Relaxed crystal structures

PbTiO3 (R-3), relaxed in r2SCAN+rVV10:
{"group": "R-3", "cell": {"a": 5.246, "c": 21.659}, "sites": [["Pb", "6c", 0, 0, 0.2909], ["Ti", "6c", 0, 0, 0.1513], ["O", "18f", 0.3215, 0.063, 0.2201]]}

Pb2TiO4 (P4/nmm), relaxed in r2SCAN+rVV10:
{"group": "P4/nmm", "origin": 2, "cell": {"a": 3.873, "c": 15.748}, "sites": [["O", "2a", 0.75, 0.25, 0], ["Pb", "2c", 0.25, 0.25, 0.0775], ["O", "2c", 0.25, 0.25, 0.824], ["Ti", "2c", 0.25, 0.25, 0.7209], ["O", "4f", 0.75, 0.25, 0.323], ["Pb", "2c", 0.25, 0.25, 0.4059]]}

Pb2HfTiO6 (I4mm), relaxed in r2SCAN+rVV10:
{"group": "I4mm", "cell": {"a": 5.663, "c": 8.228}, "sites": [["Pb", "4b", 0, 0.5, 0], ["Ti", "2a", 0, 0, 0.2242], ["Hf", "2a", 0, 0, 0.7254], ["O", "2a", 0, 0, 0.447], ["O", "2a", 0, 0, 0.9622], ["O", "8c", 0.2436, 0.2436, 0.1929]]}

Pb2TiVO6 (I4mm), relaxed in r2SCAN+rVV10:
{"group": "I4mm", "cell": {"a": 5.417, "c": 8.785}, "sites": [["Pb", "4b", 0, 0.5, 0], ["Ti", "2a", 0, 0, 0.2269], ["V", "2a", 0, 0, 0.7251], ["O", "2a", 0, 0, 0.4245], ["O", "2a", 0, 0, 0.9147], ["O", "8c", 0.2508, 0.2508, 0.173]]}

Pb2ZrTiO6 (P4mm), relaxed in r2SCAN+rVV10:
{"group": "P4mm", "cell": {"a": 5.639, "c": 4.269}, "sites": [["Pb", "2c", 0.5, 0, 0], ["Ti", "1a", 0, 0, 0.4529], ["Zr", "1b", 0.5, 0.5, 0.4407], ["O", "1a", 0, 0, 0.863], ["O", "1b", 0.5, 0.5, 0.9044], ["O", "4d", 0.2415, 0.2415, 0.3609]]}

Pb6CuTi5O17 (P4mm), relaxed in r2SCAN+rVV10:
{"group": "P4mm", "cell": {"a": 5.459, "c": 12.85}, "sites": [["Pb", "2c", 0.5, 0, 0], ["O", "4d", 0.2488, 0.2488, 0.1195], ["Ti", "1a", 0, 0, 0.1455], ["Cu", "1b", 0.5, 0.5, 0.1267], ["O", "1a", 0, 0, 0.2841], ["Pb", "2c", 0.5, 0, 0.31], ["O", "4d", 0.2564, 0.2564, 0.4301], ["Ti", "1a", 0, 0, 0.4586], ["Ti", "1b", 0.5, 0.5, 0.4741], ["O", "1a", 0, 0, 0.594], ["O", "1b", 0.5, 0.5, 0.6092], ["Pb", "2c", 0.5, 0, 0.6552], ["O", "4d", 0.2482, 0.2482, 0.7739], ["Ti", "1a", 0, 0, 0.8112], ["Ti", "1b", 0.5, 0.5, 0.8062], ["O", "1a", 0, 0, 0.9471], ["O", "1b", 0.5, 0.5, 0.9402]]}

Pb5Ti6SnO18 (P4mm), relaxed in r2SCAN+rVV10:
{"group": "P4mm", "cell": {"a": 3.853, "c": 25.87}, "sites": [["Sn", "1a", 0, 0, 0.002], ["Pb", "1a", 0, 0, 0.165], ["Pb", "1a", 0, 0, 0.3325], ["Pb", "1a", 0, 0, 0.5001], ["Pb", "1a", 0, 0, 0.6677], ["Pb", "1a", 0, 0, 0.8352], ["O", "2c", 0.5, 0, 0.0575], ["O", "2c", 0.5, 0, 0.2252], ["O", "2c", 0.5, 0, 0.3927], ["O", "2c", 0.5, 0, 0.5604], ["O", "2c", 0.5, 0, 0.728], ["O", "2c", 0.5, 0, 0.8952], ["Ti", "1b", 0.5, 0.5, 0.0732], ["Ti", "1b", 0.5, 0.5, 0.2413], ["Ti", "1b", 0.5, 0.5, 0.4089], ["Ti", "1b", 0.5, 0.5, 0.5766], ["Ti", "1b", 0.5, 0.5, 0.7442], ["Ti", "1b", 0.5, 0.5, 0.9118], ["O", "1b", 0.5, 0.5, 0.1409], ["O", "1b", 0.5, 0.5, 0.3088], ["O", "1b", 0.5, 0.5, 0.4765], ["O", "1b", 0.5, 0.5, 0.6441], ["O", "1b", 0.5, 0.5, 0.8117], ["O", "1b", 0.5, 0.5, 0.9797]]}

Pb5Ti6SnO18 (P4mm), relaxed in r2SCAN+rVV10:
{"group": "P4mm", "cell": {"a": 5.45, "c": 12.933}, "sites": [["Sn", "1a", 0, 0, 0.0118], ["Pb", "1b", 0.5, 0.5, -0.0065], ["O", "4d", 0.2466, 0.2466, 0.1183], ["Ti", "2c", 0.5, 0, 0.1501], ["O", "2c", 0.5, 0, 0.2854], ["Pb", "1a", 0, 0, 0.3334], ["Pb", "1b", 0.5, 0.5, 0.3333], ["O", "4d", 0.2501, 0.2501, 0.4537], ["Ti", "2c", 0.5, 0, 0.4861], ["O", "2c", 0.5, 0, 0.6211], ["Pb", "1a", 0, 0, 0.6695], ["Pb", "1b", 0.5, 0.5, 0.6674], ["O", "4d", 0.2514, 0.2514, 0.7888], ["Ti", "2c", 0.5, 0, 0.8216], ["O", "2c", 0.5, 0, 0.9569]]}

Pb5Ti6GeO18 (P4mm), relaxed in r2SCAN+rVV10:
{"group": "P4mm", "cell": {"a": 5.431, "c": 13.011}, "sites": [["Ge", "1a", 0, 0, 0.0311], ["Pb", "1b", 0.5, 0.5, -0.0124], ["O", "4d", 0.2419, 0.2419, 0.1152], ["Ti", "2c", 0.5, 0, 0.1469], ["O", "2c", 0.5, 0, 0.2812], ["Pb", "1a", 0, 0, 0.3331], ["Pb", "1b", 0.5, 0.5, 0.3332], ["O", "4d", 0.2502, 0.2502, 0.4523], ["Ti", "2c", 0.5, 0, 0.4866], ["O", "2c", 0.5, 0, 0.6203], ["Pb", "1a", 0, 0, 0.6728], ["Pb", "1b", 0.5, 0.5, 0.6697], ["O", "4d", 0.252, 0.252, 0.7905], ["Ti", "2c", 0.5, 0, 0.8252], ["O", "2c", 0.5, 0, 0.9587]]}

Pb5Ti6SnO18 (Pmm2), relaxed in r2SCAN+rVV10:
{"group": "Pmm2", "cell": {"a": 7.71, "b": 11.565, "c": 4.306}, "sites": [["Sn", "1a", 0, 0, 0.0539], ["Pb", "1c", 0.5, 0, -0.0071], ["Pb", "2g", 0, 0.3324, -0.005], ["Pb", "2h", 0.5, 0.3333, -0.0062], ["Ti", "4i", 0.2513, 0.1674, 0.4589], ["Ti", "2f", 0.2497, 0.5, 0.4565], ["O", "4i", 0.2552, 0.17, 0.8643], ["O", "2f", 0.2497, 0.5, 0.8646], ["O", "2e", 0.2456, 0, 0.3546], ["O", "4i", 0.249, 0.333, 0.3653], ["O", "2g", 0, 0.1641, 0.3551], ["O", "2h", 0.5, 0.1647, 0.3651], ["O", "1b", 0, 0.5, 0.3634], ["O", "1d", 0.5, 0.5, 0.3668]]}

Pb5Ti6SnO18 (C2/m), relaxed in r2SCAN+rVV10:
{"group": "I2/m", "cell": {"a": 12.323, "b": 11.32, "c": 12.353, "beta": 89.71}, "sites": [["Sn", "4i", 0.1743, 0.5, 0.1435], ["Pb", "8j", 0.1644, 0.1689, 0.1481], ["Pb", "4i", 0.8616, 0.5, 0.1639], ["Pb", "8j", 0.8507, 0.1661, 0.1646], ["Ti", "4i", 0.4675, 0.5, 0.1436], ["Ti", "8j", 0.4659, 0.1664, 0.1437], ["Ti", "4i", 0.8559, 0.5, 0.467], ["Ti", "8j", 0.8571, 0.1659, 0.4658], ["O", "4i", 0.6028, 0.5, 0.0297], ["O", "8j", 0.6062, 0.1674, 0.0255], ["O", "4i", 0.9733, 0.5, 0.6046], ["O", "8j", 0.9732, 0.1663, 0.6049], ["O", "4i", 0.1695, 0, 0.2909], ["O", "8j", 0.1671, 0.333, 0.2885], ["O", "4i", 0.7088, 0, 0.1668], ["O", "8j", 0.7115, 0.3332, 0.1654], ["O", "4i", 0.5451, 0.5, 0.2629], ["O", "8j", 0.5489, 0.1698, 0.2598], ["O", "4i", 0.7371, 0.5, 0.5475], ["O", "8j", 0.74, 0.1573, 0.5511]]}
